Relaxed structures from a DFT study of an adlayer of atomic Al on Al-terminated θ-CuAl2(001)

They can include metastable forms and reference structures, such as a clean host or a free molecule. Learned potentials proposed many of the starting structures, and made any amorphous part.

A slab (Al65Cu24), relaxed in rev-vdW-DF2 with the first 48 atoms held:
89
Lattice="12.0884 0 0 0 12.0884 0 0 0 22.5" pbc="T T F"
Al 3.979 0.957 6
Al 10.023 0.957 6
Al 0.957 2.065 6
Al 7.001 2.065 6
Al 5.088 3.979 6
Al 11.132 3.979 6
Al 2.065 5.088 6
Al 8.11 5.088 6
Al 3.979 7.001 6
Al 10.023 7.001 6
Al 0.957 8.11 6
Al 7.001 8.11 6
Al 5.088 10.023 6
Al 11.132 10.023 6
Al 2.065 11.132 6
Al 8.11 11.132 6
Cu 0 0 7.218
Cu 6.044 0 7.218
Cu 3.022 3.022 7.218
Cu 9.066 3.022 7.218
Cu 0 6.044 7.218
Cu 6.044 6.044 7.218
Cu 3.022 9.066 7.218
Cu 9.066 9.066 7.218
Al 2.065 0.957 8.435
Al 8.11 0.957 8.435
Al 5.088 2.065 8.435
Al 11.132 2.065 8.435
Al 0.957 3.979 8.435
Al 7.001 3.979 8.435
Al 3.979 5.088 8.435
Al 10.023 5.088 8.435
Al 2.065 7.001 8.435
Al 8.11 7.001 8.435
Al 5.088 8.11 8.435
Al 11.132 8.11 8.435
Al 0.957 10.023 8.435
Al 7.001 10.023 8.435
Al 3.979 11.132 8.435
Al 10.023 11.132 8.435
Cu 0 0 9.653
Cu 6.044 0 9.653
Cu 3.022 3.022 9.653
Cu 9.066 3.022 9.653
Cu 0 6.044 9.653
Cu 6.044 6.044 9.653
Cu 3.022 9.066 9.653
Cu 9.066 9.066 9.653
Al 3.97 0.954 10.816
Al 10.013 0.956 10.835
Al 0.939 2.072 10.804
Al 7 2.076 10.835
Al 5.105 3.972 10.804
Al 11.132 3.968 10.835
Al 2.074 5.09 10.816
Al 8.12 5.088 10.835
Al 3.972 6.983 10.822
Al 10.016 6.983 10.804
Al 0.939 8.116 10.822
Al 6.998 8.118 10.816
Al 5.105 10.016 10.823
Al 11.135 10.014 10.816
Al 2.072 11.149 10.822
Al 8.116 11.149 10.804
Cu 9.066 3.022 12.043
Cu 6.047 0.022 12.136
Cu 12.067 0.003 12.136
Cu 3.022 3.022 12.111
Cu 6.066 6.041 12.135
Cu 12.085 6.022 12.136
Cu 3.022 9.066 12.133
Cu 9.066 9.066 12.111
Al 2.057 0.958 13.116
Al 5.13 2.147 13.069
Al 0.914 3.897 13.069
Al 3.987 5.087 13.116
Al 2.123 6.936 13.088
Al 8.191 6.958 13.069
Al 11.13 8.101 13.116
Al 5.153 8.167 13.088
Al 0.891 9.965 13.088
Al 7.002 10.032 13.116
Al 3.921 11.197 13.088
Al 9.942 11.174 13.069
Al 8.083 0.977 13.263
Al 11.11 2.037 13.263
Al 7.023 4.007 13.264
Al 10.05 5.066 13.264
Al 9.067 3.021 14.728

A slab (Al65Cu24), relaxed in rev-vdW-DF2 with the first 48 atoms held:
89
Lattice="12.0884 0 0 0 12.0884 0 0 0 22.5" pbc="T T F"
Al 3.979 0.957 6
Al 10.023 0.957 6
Al 0.957 2.065 6
Al 7.001 2.065 6
Al 5.088 3.979 6
Al 11.132 3.979 6
Al 2.065 5.088 6
Al 8.11 5.088 6
Al 3.979 7.001 6
Al 10.023 7.001 6
Al 0.957 8.11 6
Al 7.001 8.11 6
Al 5.088 10.023 6
Al 11.132 10.023 6
Al 2.065 11.132 6
Al 8.11 11.132 6
Cu 0 0 7.218
Cu 6.044 0 7.218
Cu 3.022 3.022 7.218
Cu 9.066 3.022 7.218
Cu 0 6.044 7.218
Cu 6.044 6.044 7.218
Cu 3.022 9.066 7.218
Cu 9.066 9.066 7.218
Al 2.065 0.957 8.435
Al 8.11 0.957 8.435
Al 5.088 2.065 8.435
Al 11.132 2.065 8.435
Al 0.957 3.979 8.435
Al 7.001 3.979 8.435
Al 3.979 5.088 8.435
Al 10.023 5.088 8.435
Al 2.065 7.001 8.435
Al 8.11 7.001 8.435
Al 5.088 8.11 8.435
Al 11.132 8.11 8.435
Al 0.957 10.023 8.435
Al 7.001 10.023 8.435
Al 3.979 11.132 8.435
Al 10.023 11.132 8.435
Cu 0 0 9.653
Cu 6.044 0 9.653
Cu 3.022 3.022 9.653
Cu 9.066 3.022 9.653
Cu 0 6.044 9.653
Cu 6.044 6.044 9.653
Cu 3.022 9.066 9.653
Cu 9.066 9.066 9.653
Al 3.972 0.941 10.807
Al 9.99 0.943 10.815
Al 7.012 2.042 10.81
Al 0.947 2.084 10.813
Al 5.115 3.944 10.794
Al 11.152 3.977 10.816
Al 2.091 5.11 10.813
Al 8.13 5.11 10.803
Al 3.982 7.006 10.799
Al 10.015 7.002 10.804
Al 0.912 8.143 10.798
Al 6.976 8.112 10.811
Al 5.086 10.004 10.824
Al 11.099 10.038 10.828
Al 2.071 11.151 10.814
Al 8.109 11.145 10.896
Cu 12.087 0.025 12.118
Cu 3.038 3.035 12.123
Cu 9.093 3.066 12.107
Cu 6.058 6.008 12.106
Cu 0.022 6.062 12.122
Cu 2.972 9.088 12.111
Cu 9.01 9.092 12.15
Cu 6.079 12.029 12.173
Al 2.081 0.971 13.111
Al 5.099 2.053 13.111
Al 11.155 2.107 13.108
Al 0.929 3.948 13.094
Al 6.964 3.947 13.08
Al 3.966 5.111 13.09
Al 10.04 5.139 13.11
Al 2.097 6.985 13.082
Al 8.155 6.951 13.092
Al 11.106 8.125 13.125
Al 6.714 9.707 13.149
Al 0.868 9.991 13.085
Al 3.907 11.19 13.087
Al 10.049 11.214 13.131
Al 4.854 7.886 13.248
Al 7.947 1.294 13.305
Al 7.964 11.271 14.817

A slab (Al68Cu24), relaxed in rev-vdW-DF2 with the first 48 atoms held:
92
Lattice="12.0884 0 0 0 12.0884 0 0 0 22.5" pbc="T T F"
Al 3.979 0.957 6
Al 10.023 0.957 6
Al 0.957 2.065 6
Al 7.001 2.065 6
Al 5.088 3.979 6
Al 11.132 3.979 6
Al 2.065 5.088 6
Al 8.11 5.088 6
Al 3.979 7.001 6
Al 10.023 7.001 6
Al 0.957 8.11 6
Al 7.001 8.11 6
Al 5.088 10.023 6
Al 11.132 10.023 6
Al 2.065 11.132 6
Al 8.11 11.132 6
Cu 0 0 7.218
Cu 6.044 0 7.218
Cu 3.022 3.022 7.218
Cu 9.066 3.022 7.218
Cu 0 6.044 7.218
Cu 6.044 6.044 7.218
Cu 3.022 9.066 7.218
Cu 9.066 9.066 7.218
Al 2.065 0.957 8.435
Al 8.11 0.957 8.435
Al 5.088 2.065 8.435
Al 11.132 2.065 8.435
Al 0.957 3.979 8.435
Al 7.001 3.979 8.435
Al 3.979 5.088 8.435
Al 10.023 5.088 8.435
Al 2.065 7.001 8.435
Al 8.11 7.001 8.435
Al 5.088 8.11 8.435
Al 11.132 8.11 8.435
Al 0.957 10.023 8.435
Al 7.001 10.023 8.435
Al 3.979 11.132 8.435
Al 10.023 11.132 8.435
Cu 0 0 9.653
Cu 6.044 0 9.653
Cu 3.022 3.022 9.653
Cu 9.066 3.022 9.653
Cu 0 6.044 9.653
Cu 6.044 6.044 9.653
Cu 3.022 9.066 9.653
Cu 9.066 9.066 9.653
Al 3.968 0.951 10.823
Al 10.009 0.956 10.822
Al 0.928 2.073 10.8
Al 6.993 2.063 10.809
Al 5.063 3.978 10.819
Al 11.121 3.973 10.844
Al 2.071 5.096 10.838
Al 8.142 5.124 10.804
Al 3.985 7.002 10.846
Al 10.02 7.013 10.844
Al 0.952 8.118 10.829
Al 11.129 10.013 10.831
Al 2.083 11.137 10.829
Al 8.093 11.134 10.838
Al 6.998 8.113 10.854
Al 5.108 10.025 10.885
Cu 6.039 0.04 12.084
Cu 2.979 3.039 12.136
Cu 9.064 3.037 12.058
Cu -0.001 6.028 12.139
Cu 6.044 6.033 12.063
Cu 9.051 9.086 12.149
Cu 12.07 12.075 12.119
Cu 3.064 9.073 12.157
Al 6.947 3.93 12.987
Al 2.066 0.914 13.084
Al 0.804 3.832 13.06
Al 2.12 6.95 13.097
Al 11.154 8.131 13.129
Al 0.938 9.976 13.111
Al 9.933 11.218 13.072
Al 4.985 2.077 13.161
Al 9.988 5.203 13.192
Al 5.152 8.123 13.23
Al 8.088 1.022 13.306
Al 11.029 1.918 13.322
Al 3.964 5.059 13.253
Al 8.057 7.092 13.291
Al 7.031 10.068 13.272
Al 3.952 11.136 13.277
Al 9.088 3.187 14.716
Al 6.087 5.9 14.735
Al 5.996 0.02 14.763
Al 6.49 2.721 15.329

A slab (Al68Cu24), relaxed in rev-vdW-DF2 with the first 48 atoms held:
92
Lattice="12.0884 0 0 0 12.0884 0 0 0 22.5" pbc="T T F"
Al 3.979 0.957 6
Al 10.023 0.957 6
Al 0.957 2.065 6
Al 7.001 2.065 6
Al 5.088 3.979 6
Al 11.132 3.979 6
Al 2.065 5.088 6
Al 8.11 5.088 6
Al 3.979 7.001 6
Al 10.023 7.001 6
Al 0.957 8.11 6
Al 7.001 8.11 6
Al 5.088 10.023 6
Al 11.132 10.023 6
Al 2.065 11.132 6
Al 8.11 11.132 6
Cu 0 0 7.218
Cu 6.044 0 7.218
Cu 3.022 3.022 7.218
Cu 9.066 3.022 7.218
Cu 0 6.044 7.218
Cu 6.044 6.044 7.218
Cu 3.022 9.066 7.218
Cu 9.066 9.066 7.218
Al 2.065 0.957 8.435
Al 8.11 0.957 8.435
Al 5.088 2.065 8.435
Al 11.132 2.065 8.435
Al 0.957 3.979 8.435
Al 7.001 3.979 8.435
Al 3.979 5.088 8.435
Al 10.023 5.088 8.435
Al 2.065 7.001 8.435
Al 8.11 7.001 8.435
Al 5.088 8.11 8.435
Al 11.132 8.11 8.435
Al 0.957 10.023 8.435
Al 7.001 10.023 8.435
Al 3.979 11.132 8.435
Al 10.023 11.132 8.435
Cu 0 0 9.653
Cu 6.044 0 9.653
Cu 3.022 3.022 9.653
Cu 9.066 3.022 9.653
Cu 0 6.044 9.653
Cu 6.044 6.044 9.653
Cu 3.022 9.066 9.653
Cu 9.066 9.066 9.653
Al 3.94 0.929 10.783
Al 10.016 0.967 10.804
Al 5.154 3.913 10.77
Al 11.148 3.979 10.827
Al 2.042 5.103 10.81
Al 8.137 5.127 10.783
Al 3.964 7.025 10.81
Al 10.015 7.023 10.812
Al 0.961 8.104 10.845
Al 5.087 10.007 10.825
Al 2.044 11.14 10.812
Al 8.099 11.138 10.806
Al 7.073 1.993 10.896
Al 0.97 2.062 10.858
Al 7.004 8.096 10.857
Al 11.123 10.031 10.891
Cu 3.039 3.017 12.048
Cu 6.049 6.027 12.049
Cu 9.121 3.03 12.15
Cu 12.079 6.034 12.149
Cu 3.032 9.076 12.147
Cu 12.047 0.018 12.186
Cu 9.045 9.109 12.186
Cu 6.037 12.032 12.151
Al 3.876 5.189 12.874
Al 5.097 2.027 13.03
Al 7.037 3.967 13.027
Al 11.27 2.226 13.093
Al 9.876 5.27 13.054
Al 11.142 8.133 13.139
Al 6.831 9.877 13.091
Al 0.931 10.006 13.136
Al 3.799 11.275 13.054
Al 9.693 11.463 13.074
Al 1.095 4.093 13.34
Al 1.92 7.147 13.33
Al 4.962 7.964 13.348
Al 1.938 1.128 13.416
Al 7.936 7.131 13.418
Al 7.777 1.291 13.63
Al 3.342 3.188 14.751
Al 5.88 5.721 14.752
Al 6.138 2.929 15.345
Al 3.151 5.915 15.353

A slab (Al68Cu24), relaxed in rev-vdW-DF2 with the first 48 atoms held:
92
Lattice="12.0884 0 0 0 12.0884 0 0 0 22.5" pbc="T T F"
Al 3.979 0.957 6
Al 10.023 0.957 6
Al 0.957 2.065 6
Al 7.001 2.065 6
Al 5.088 3.979 6
Al 11.132 3.979 6
Al 2.065 5.088 6
Al 8.11 5.088 6
Al 3.979 7.001 6
Al 10.023 7.001 6
Al 0.957 8.11 6
Al 7.001 8.11 6
Al 5.088 10.023 6
Al 11.132 10.023 6
Al 2.065 11.132 6
Al 8.11 11.132 6
Cu 0 0 7.218
Cu 6.044 0 7.218
Cu 3.022 3.022 7.218
Cu 9.066 3.022 7.218
Cu 0 6.044 7.218
Cu 6.044 6.044 7.218
Cu 3.022 9.066 7.218
Cu 9.066 9.066 7.218
Al 2.065 0.957 8.435
Al 8.11 0.957 8.435
Al 5.088 2.065 8.435
Al 11.132 2.065 8.435
Al 0.957 3.979 8.435
Al 7.001 3.979 8.435
Al 3.979 5.088 8.435
Al 10.023 5.088 8.435
Al 2.065 7.001 8.435
Al 8.11 7.001 8.435
Al 5.088 8.11 8.435
Al 11.132 8.11 8.435
Al 0.957 10.023 8.435
Al 7.001 10.023 8.435
Al 3.979 11.132 8.435
Al 10.023 11.132 8.435
Cu 0 0 9.653
Cu 6.044 0 9.653
Cu 3.022 3.022 9.653
Cu 9.066 3.022 9.653
Cu 0 6.044 9.653
Cu 6.044 6.044 9.653
Cu 3.022 9.066 9.653
Cu 9.066 9.066 9.653
Al 3.973 0.954 10.835
Al 10.019 0.952 10.829
Al 0.963 2.059 10.841
Al 5.083 3.968 10.812
Al 11.143 3.968 10.828
Al 2.071 5.092 10.829
Al 8.111 5.093 10.839
Al 3.964 6.986 10.835
Al 10.017 7 10.838
Al 6.996 8.115 10.833
Al 5.113 9.998 10.792
Al 11.143 10.028 10.812
Al 2.069 11.138 10.835
Al 8.125 11.148 10.835
Al 6.993 2.063 10.864
Al 0.959 8.118 10.865
Cu 0.025 0.024 12.131
Cu 6.077 0.009 12.065
Cu 2.999 2.999 12.132
Cu 9.042 3.016 12.149
Cu 6.034 6.044 12.139
Cu 0.007 6.07 12.148
Cu 3.013 9.035 12.065
Cu 9.067 9.077 12.139
Al 4.06 11.05 13.047
Al 11.149 2.104 13.125
Al 6.889 3.903 13.086
Al 0.919 3.964 13.125
Al 3.922 5.098 13.102
Al 9.987 5.124 13.114
Al 8.132 6.98 13.132
Al 11.206 8.22 13.086
Al 10.015 11.189 13.101
Al 2.127 0.896 13.191
Al 5.099 8.09 13.161
Al 7.018 10.008 13.159
Al 8.142 0.982 13.315
Al 4.984 2.068 13.263
Al 2.039 6.969 13.315
Al 0.952 10.125 13.261
Al 6.031 0.091 14.735
Al 2.929 9.079 14.735
Al 5.443 9.667 15.435
Al 3.282 11.824 15.479

A slab (Al72Cu24), relaxed in rev-vdW-DF2 with the first 48 atoms held:
96
Lattice="12.0884 0 0 0 12.0884 0 0 0 22.5" pbc="T T F"
Al 3.979 0.957 6
Al 10.023 0.957 6
Al 0.957 2.065 6
Al 7.001 2.065 6
Al 5.088 3.979 6
Al 11.132 3.979 6
Al 2.065 5.088 6
Al 8.11 5.088 6
Al 3.979 7.001 6
Al 10.023 7.001 6
Al 0.957 8.11 6
Al 7.001 8.11 6
Al 5.088 10.023 6
Al 11.132 10.023 6
Al 2.065 11.132 6
Al 8.11 11.132 6
Cu 0 0 7.218
Cu 6.044 0 7.218
Cu 3.022 3.022 7.218
Cu 9.066 3.022 7.218
Cu 0 6.044 7.218
Cu 6.044 6.044 7.218
Cu 3.022 9.066 7.218
Cu 9.066 9.066 7.218
Al 2.065 0.957 8.435
Al 8.11 0.957 8.435
Al 5.088 2.065 8.435
Al 11.132 2.065 8.435
Al 0.957 3.979 8.435
Al 7.001 3.979 8.435
Al 3.979 5.088 8.435
Al 10.023 5.088 8.435
Al 2.065 7.001 8.435
Al 8.11 7.001 8.435
Al 5.088 8.11 8.435
Al 11.132 8.11 8.435
Al 0.957 10.023 8.435
Al 7.001 10.023 8.435
Al 3.979 11.132 8.435
Al 10.023 11.132 8.435
Cu 0 0 9.653
Cu 6.044 0 9.653
Cu 3.022 3.022 9.653
Cu 9.066 3.022 9.653
Cu 0 6.044 9.653
Cu 6.044 6.044 9.653
Cu 3.022 9.066 9.653
Cu 9.066 9.066 9.653
Al 10.02 0.942 10.839
Al 3.976 0.954 10.844
Al 0.956 2.066 10.836
Al 6.996 2.058 10.842
Al 5.081 3.972 10.84
Al 11.136 3.974 10.827
Al 2.08 5.09 10.839
Al 8.117 5.094 10.836
Al 3.965 6.998 10.84
Al 10.017 6.994 10.836
Al 0.964 8.114 10.842
Al 6.995 8.116 10.827
Al 5.087 10.023 10.838
Al 11.138 10.029 10.84
Al 2.068 11.135 10.844
Al 8.113 11.146 10.84
Cu 0.011 0.009 12.092
Cu 3.013 3.01 12.092
Cu 9.046 3.034 12.123
Cu 6.059 6.023 12.123
Cu 12.076 6.064 12.124
Cu 3.03 9.077 12.093
Cu 9.087 9.052 12.123
Cu 6.033 12.08 12.093
Al 11.084 2.132 13.117
Al 6.94 3.917 13.106
Al 0.89 4.026 13.117
Al 8.138 6.972 13.145
Al 5.154 8.061 13.118
Al 11.194 8.17 13.106
Al 7.049 9.956 13.118
Al 8.172 1.002 13.218
Al 5.091 2.071 13.212
Al 4.029 5.146 13.217
Al 9.998 5.113 13.15
Al 2.021 6.938 13.217
Al 0.952 10.02 13.212
Al 9.964 11.081 13.217
Al 2.031 0.991 13.262
Al 4.007 11.103 13.261
Al 11.83 0.012 14.744
Al 3.01 3.28 14.743
Al 3.032 8.813 14.743
Al 6.297 12.078 14.743
Al 0.496 2.526 15.365
Al 5.549 9.561 15.364
Al 3.915 0.897 15.475
Al 2.125 11.195 15.475

A slab (Al72Cu24), relaxed in rev-vdW-DF2 with the first 48 atoms held:
96
Lattice="12.0884 0 0 0 12.0884 0 0 0 22.5" pbc="T T F"
Al 3.979 0.957 6
Al 10.023 0.957 6
Al 0.957 2.065 6
Al 7.001 2.065 6
Al 5.088 3.979 6
Al 11.132 3.979 6
Al 2.065 5.088 6
Al 8.11 5.088 6
Al 3.979 7.001 6
Al 10.023 7.001 6
Al 0.957 8.11 6
Al 7.001 8.11 6
Al 5.088 10.023 6
Al 11.132 10.023 6
Al 2.065 11.132 6
Al 8.11 11.132 6
Cu 0 0 7.218
Cu 6.044 0 7.218
Cu 3.022 3.022 7.218
Cu 9.066 3.022 7.218
Cu 0 6.044 7.218
Cu 6.044 6.044 7.218
Cu 3.022 9.066 7.218
Cu 9.066 9.066 7.218
Al 2.065 0.957 8.435
Al 8.11 0.957 8.435
Al 5.088 2.065 8.435
Al 11.132 2.065 8.435
Al 0.957 3.979 8.435
Al 7.001 3.979 8.435
Al 3.979 5.088 8.435
Al 10.023 5.088 8.435
Al 2.065 7.001 8.435
Al 8.11 7.001 8.435
Al 5.088 8.11 8.435
Al 11.132 8.11 8.435
Al 0.957 10.023 8.435
Al 7.001 10.023 8.435
Al 3.979 11.132 8.435
Al 10.023 11.132 8.435
Cu 0 0 9.653
Cu 6.044 0 9.653
Cu 3.022 3.022 9.653
Cu 9.066 3.022 9.653
Cu 0 6.044 9.653
Cu 6.044 6.044 9.653
Cu 3.022 9.066 9.653
Cu 9.066 9.066 9.653
Al 3.97 0.953 10.835
Al 10 0.954 10.814
Al 0.923 2.087 10.828
Al 6.992 2.062 10.842
Al 5.1 3.957 10.804
Al 8.118 5.106 10.839
Al 3.967 6.989 10.84
Al 10.016 7.001 10.837
Al 0.935 8.111 10.837
Al 5.102 10.014 10.848
Al 11.121 10.01 10.835
Al 2.066 11.138 10.829
Al 11.101 3.992 10.868
Al 2.048 5.076 10.867
Al 7.005 8.1 10.87
Al 8.081 11.125 10.854
Cu 6.023 0.021 12.099
Cu 2.985 2.994 12.081
Cu 9.021 3.051 12.077
Cu 0.006 6.053 12.137
Cu 6.075 6.05 12.064
Cu 2.984 9.039 12.128
Cu 9.05 9.088 12.135
Cu 12.043 12.064 12.107
Al 4.039 5.052 13.04
Al 1.95 0.909 13.14
Al 11.13 8.129 13.149
Al 0.9 9.988 13.134
Al 3.877 11.112 13.116
Al 9.946 11.185 13.1
Al 8.132 0.981 13.22
Al 11.099 1.965 13.222
Al 0.795 3.975 13.194
Al 6.964 4.011 13.225
Al 10.015 5.222 13.198
Al 2.059 6.976 13.21
Al 5.021 8.188 13.191
Al 5.015 2.064 13.259
Al 8.137 7.101 13.285
Al 7.017 9.983 13.253
Al 2.756 3.116 14.708
Al 9.282 3.167 14.706
Al 6.041 6.316 14.703
Al 6.002 11.918 14.745
Al 3.493 0.599 15.337
Al 6.925 2.246 15.442
Al 3.211 5.936 15.465
Al 5.111 4.013 15.596

A slab (Al72Cu24), relaxed in rev-vdW-DF2 with the first 48 atoms held:
96
Lattice="12.0884 0 0 0 12.0884 0 0 0 22.5" pbc="T T F"
Al 3.979 0.957 6
Al 10.023 0.957 6
Al 0.957 2.065 6
Al 7.001 2.065 6
Al 5.088 3.979 6
Al 11.132 3.979 6
Al 2.065 5.088 6
Al 8.11 5.088 6
Al 3.979 7.001 6
Al 10.023 7.001 6
Al 0.957 8.11 6
Al 7.001 8.11 6
Al 5.088 10.023 6
Al 11.132 10.023 6
Al 2.065 11.132 6
Al 8.11 11.132 6
Cu 0 0 7.218
Cu 6.044 0 7.218
Cu 3.022 3.022 7.218
Cu 9.066 3.022 7.218
Cu 0 6.044 7.218
Cu 6.044 6.044 7.218
Cu 3.022 9.066 7.218
Cu 9.066 9.066 7.218
Al 2.065 0.957 8.435
Al 8.11 0.957 8.435
Al 5.088 2.065 8.435
Al 11.132 2.065 8.435
Al 0.957 3.979 8.435
Al 7.001 3.979 8.435
Al 3.979 5.088 8.435
Al 10.023 5.088 8.435
Al 2.065 7.001 8.435
Al 8.11 7.001 8.435
Al 5.088 8.11 8.435
Al 11.132 8.11 8.435
Al 0.957 10.023 8.435
Al 7.001 10.023 8.435
Al 3.979 11.132 8.435
Al 10.023 11.132 8.435
Cu 0 0 9.653
Cu 6.044 0 9.653
Cu 3.022 3.022 9.653
Cu 9.066 3.022 9.653
Cu 0 6.044 9.653
Cu 6.044 6.044 9.653
Cu 3.022 9.066 9.653
Cu 9.066 9.066 9.653
Al 0.941 2.073 10.817
Al 6.985 2.073 10.816
Al 5.055 3.975 10.847
Al 11.099 3.975 10.848
Al 2.033 5.092 10.847
Al 8.077 5.091 10.848
Al 3.963 6.994 10.818
Al 10.007 6.993 10.816
Al 5.121 9.968 10.775
Al 11.166 9.968 10.774
Al 2.1 11.187 10.774
Al 8.143 11.186 10.774
Al 4.003 1.017 10.856
Al 10.047 1.018 10.855
Al 0.981 8.049 10.856
Al 7.024 8.049 10.855
Cu 0.022 0.024 12.097
Cu 6.065 0.023 12.096
Cu 3.043 9.043 12.097
Cu 9.088 9.043 12.096
Cu 2.974 3.068 12.171
Cu 9.018 3.07 12.173
Cu 5.996 5.998 12.173
Cu 12.04 5.997 12.171
Al 0.881 9.938 12.916
Al 6.924 9.935 12.916
Al 3.903 11.217 12.917
Al 9.947 11.219 12.915
Al 0.708 3.784 13.088
Al 6.748 3.782 13.086
Al 3.729 5.281 13.088
Al 9.772 5.285 13.086
Al 1.977 1.087 13.297
Al 8.022 1.085 13.29
Al 4.996 7.978 13.299
Al 11.046 7.982 13.289
Al 4.837 1.883 13.481
Al 10.883 1.887 13.483
Al 1.817 7.18 13.482
Al 7.86 7.183 13.482
Al 3.083 9.344 14.786
Al 9.135 9.341 14.784
Al 0.063 11.814 14.785
Al 6.113 11.811 14.785
Al 0.251 9.121 15.374
Al 6.303 9.118 15.376
Al 3.28 12.037 15.376
Al 9.318 12.035 15.375

A slab (Al72Cu24), relaxed in rev-vdW-DF2 with the first 48 atoms held:
96
Lattice="12.0884 0 0 0 12.0884 0 0 0 22.5" pbc="T T F"
Al 3.979 0.957 6
Al 10.023 0.957 6
Al 0.957 2.065 6
Al 7.001 2.065 6
Al 5.088 3.979 6
Al 11.132 3.979 6
Al 2.065 5.088 6
Al 8.11 5.088 6
Al 3.979 7.001 6
Al 10.023 7.001 6
Al 0.957 8.11 6
Al 7.001 8.11 6
Al 5.088 10.023 6
Al 11.132 10.023 6
Al 2.065 11.132 6
Al 8.11 11.132 6
Cu 0 0 7.218
Cu 6.044 0 7.218
Cu 3.022 3.022 7.218
Cu 9.066 3.022 7.218
Cu 0 6.044 7.218
Cu 6.044 6.044 7.218
Cu 3.022 9.066 7.218
Cu 9.066 9.066 7.218
Al 2.065 0.957 8.435
Al 8.11 0.957 8.435
Al 5.088 2.065 8.435
Al 11.132 2.065 8.435
Al 0.957 3.979 8.435
Al 7.001 3.979 8.435
Al 3.979 5.088 8.435
Al 10.023 5.088 8.435
Al 2.065 7.001 8.435
Al 8.11 7.001 8.435
Al 5.088 8.11 8.435
Al 11.132 8.11 8.435
Al 0.957 10.023 8.435
Al 7.001 10.023 8.435
Al 3.979 11.132 8.435
Al 10.023 11.132 8.435
Cu 0 0 9.653
Cu 6.044 0 9.653
Cu 3.022 3.022 9.653
Cu 9.066 3.022 9.653
Cu 0 6.044 9.653
Cu 6.044 6.044 9.653
Cu 3.022 9.066 9.653
Cu 9.066 9.066 9.653
Al 3.974 0.945 10.838
Al 10.018 0.95 10.829
Al 0.934 2.087 10.839
Al 8.121 5.095 10.839
Al 3.971 6.992 10.819
Al 0.918 8.109 10.815
Al 6.987 8.094 10.842
Al 5.087 10.007 10.828
Al 11.109 10.012 10.842
Al 2.067 11.136 10.829
Al 7.002 2.055 10.852
Al 5.091 3.968 10.851
Al 11.119 3.983 10.861
Al 2.061 5.076 10.855
Al 10.03 7.007 10.851
Al 8.101 11.129 10.862
Cu 3.031 3.013 12.096
Cu 9.05 3.04 12.072
Cu 0.004 6.048 12.136
Cu 6.06 6.04 12.093
Cu 2.954 9.048 12.097
Cu 9.025 9.086 12.073
Cu 12.065 12.049 12.118
Cu 6.049 12.077 12.112
Al 2.029 0.862 13.103
Al 2.093 6.945 13.097
Al 0.839 9.911 13.08
Al 3.933 11.029 13.147
Al 8.174 0.98 13.2
Al 5.066 2.036 13.247
Al 11.154 1.968 13.206
Al 0.865 3.987 13.219
Al 7.032 4.008 13.233
Al 3.983 5.129 13.217
Al 10.075 5.141 13.212
Al 8.207 7.008 13.219
Al 4.89 8.093 13.241
Al 6.895 9.876 13.188
Al 10.008 11.163 13.211
Al 11.052 8.03 13.307
Al 2.802 3.033 14.729
Al 9.338 3.113 14.723
Al 6.132 6.332 14.733
Al 6.089 11.888 14.731
Al 9.017 9.149 14.758
Al 3.572 0.529 15.312
Al 5.208 3.965 15.446
Al 7 2.179 15.465

A slab (Al76Cu24), relaxed in rev-vdW-DF2 with the first 48 atoms held:
100
Lattice="12.0884 0 0 0 12.0884 0 0 0 22.5" pbc="T T F"
Al 3.979 0.957 6
Al 10.023 0.957 6
Al 0.957 2.065 6
Al 7.001 2.065 6
Al 5.088 3.979 6
Al 11.132 3.979 6
Al 2.065 5.088 6
Al 8.11 5.088 6
Al 3.979 7.001 6
Al 10.023 7.001 6
Al 0.957 8.11 6
Al 7.001 8.11 6
Al 5.088 10.023 6
Al 11.132 10.023 6
Al 2.065 11.132 6
Al 8.11 11.132 6
Cu 0 0 7.218
Cu 6.044 0 7.218
Cu 3.022 3.022 7.218
Cu 9.066 3.022 7.218
Cu 0 6.044 7.218
Cu 6.044 6.044 7.218
Cu 3.022 9.066 7.218
Cu 9.066 9.066 7.218
Al 2.065 0.957 8.435
Al 8.11 0.957 8.435
Al 5.088 2.065 8.435
Al 11.132 2.065 8.435
Al 0.957 3.979 8.435
Al 7.001 3.979 8.435
Al 3.979 5.088 8.435
Al 10.023 5.088 8.435
Al 2.065 7.001 8.435
Al 8.11 7.001 8.435
Al 5.088 8.11 8.435
Al 11.132 8.11 8.435
Al 0.957 10.023 8.435
Al 7.001 10.023 8.435
Al 3.979 11.132 8.435
Al 10.023 11.132 8.435
Cu 0 0 9.653
Cu 6.044 0 9.653
Cu 3.022 3.022 9.653
Cu 9.066 3.022 9.653
Cu 0 6.044 9.653
Cu 6.044 6.044 9.653
Cu 3.022 9.066 9.653
Cu 9.066 9.066 9.653
Al 10.033 0.97 10.811
Al 6.969 2.118 10.802
Al 2.089 5.08 10.801
Al 4.016 7.006 10.841
Al 0.929 8.11 10.833
Al 7.009 8.065 10.824
Al 5.077 9.989 10.814
Al 11.135 10.009 10.797
Al 8.098 11.131 10.8
Al 3.978 0.936 10.87
Al 0.957 2.084 10.854
Al 5.071 4.007 10.868
Al 11.123 4.018 10.861
Al 8.106 5.087 10.859
Al 9.997 7.008 10.861
Al 2.054 11.12 10.877
Cu 12.08 0.021 12.114
Cu 3.044 3.007 12.104
Cu 9.084 3.054 12.096
Cu 6.089 6.046 12.14
Cu 12.057 6.09 12.11
Cu 2.969 9.037 12.104
Cu 9.006 9.072 12.062
Cu 6.037 12.058 12.112
Al 8.165 0.951 13
Al 2.224 6.793 13.002
Al 6.8 9.777 13.025
Al 9.979 11.095 13.038
Al 2.127 0.907 13.19
Al 5.22 2.082 13.19
Al 11.184 2.161 13.163
Al 1.045 4.082 13.23
Al 9.928 5.214 13.22
Al 0.88 9.981 13.193
Al 7.034 4.062 13.314
Al 4.201 5.038 13.329
Al 10.981 8.206 13.277
Al 4.056 10.945 13.276
Al 8.026 7.072 13.366
Al 4.95 7.887 13.394
Al 0.229 6.471 14.736
Al 6.459 11.823 14.732
Al 8.962 2.939 14.773
Al 3.256 3.122 14.765
Al 2.819 8.644 14.792
Al 8.826 9.279 14.791
Al 11.844 12.029 14.752
Al 9.134 0.082 15.388
Al 4.105 0.665 15.428
Al 11.279 4.122 15.395
Al 0.889 2.23 15.461
Al 2.153 11.117 15.482
